Relaxed crystal structures

TaV2C (Cmcm), relaxed in r2SCAN+rVV10:
{"group": "Cmcm", "cell": {"a": 3.071, "b": 8.816, "c": 6.92}, "sites": [["Ta", "4c", 0, 0.044, 0.25], ["V", "8f", 0, 0.3434, 0.0565], ["C", "4c", 0, 0.7578, 0.25]]}

VMoB2 (Amm2), relaxed in r2SCAN+rVV10:
{"group": "Amm2", "cell": {"a": 3.02, "b": 3.096, "c": 8.231}, "sites": [["V", "2a", 0, 0, 0], ["Mo", "2b", 0.5, 0, 0.2921], ["B", "2a", 0, 0, 0.7016], ["B", "2b", 0.5, 0, 0.5791]]}

Fe2VAl (Fm-3m), relaxed in r2SCAN+rVV10:
{"group": "Fm-3m", "cell": {"a": 5.639}, "sites": [["Fe", "8c", 0.25, 0.25, 0.25], ["V", "4a", 0, 0, 0], ["Al", "4b", 0.5, 0.5, 0.5]]}

Fe2CrAl (Fm-3m), no spin, relaxed in r2SCAN+rVV10:
{"group": "Fm-3m", "cell": {"a": 5.584}, "sites": [["Fe", "8c", 0.25, 0.25, 0.25], ["Cr", "4a", 0, 0, 0], ["Al", "4b", 0.5, 0.5, 0.5]]}

Fe2VAl (Fm-3m), relaxed in PBEsol:
{"group": "Fm-3m", "cell": {"a": 5.639}, "sites": [["Fe", "8c", 0.25, 0.25, 0.25], ["V", "4a", 0, 0, 0], ["Al", "4b", 0.5, 0.5, 0.5]]}

Ti2V2C3 (C2/m), relaxed in r2SCAN+rVV10:
{"group": "C2/m", "cell": {"a": 10.04, "b": 3.015, "c": 5.105, "beta": 103.95}, "sites": [["Ti", "4i", 0.3807, 0, 0.1335], ["V", "4i", 0.142, 0, 0.3526], ["C", "2a", 0, 0, 0], ["C", "4i", 0.248, 0, 0.744]]}

Ti2V2C3 (R-3m), relaxed in r2SCAN+rVV10:
{"group": "R-3m", "cell": {"a": 2.985, "c": 28.325}, "sites": [["Ti", "6c", 0, 0, 0.2901], ["V", "6c", 0, 0, 0.1276], ["C", "3a", 0, 0, 0], ["C", "6c", 0, 0, 0.4243]]}

VCuAl2 (P4/mmm), relaxed in r2SCAN+rVV10:
{"group": "P4/mmm", "cell": {"a": 3.941, "c": 3.479}, "sites": [["V", "1a", 0, 0, 0], ["Cu", "1c", 0.5, 0.5, 0], ["Al", "2e", 0, 0.5, 0.5]]}

VCuAl2 (P4/mmm), relaxed in r2SCAN+rVV10:
{"group": "P4/mmm", "cell": {"a": 2.707, "c": 7.321}, "sites": [["V", "1a", 0, 0, 0], ["Cu", "1b", 0, 0, 0.5], ["Al", "2h", 0.5, 0.5, 0.2626]]}

ScVSi (P4/nmm), relaxed in r2SCAN+rVV10:
{"group": "P4/nmm", "origin": 2, "cell": {"a": 3.712, "c": 7.165}, "sites": [["Sc", "2c", 0.25, 0.25, 0.3515], ["V", "2a", 0.75, 0.25, 0], ["Si", "2c", 0.25, 0.25, 0.7582]]}
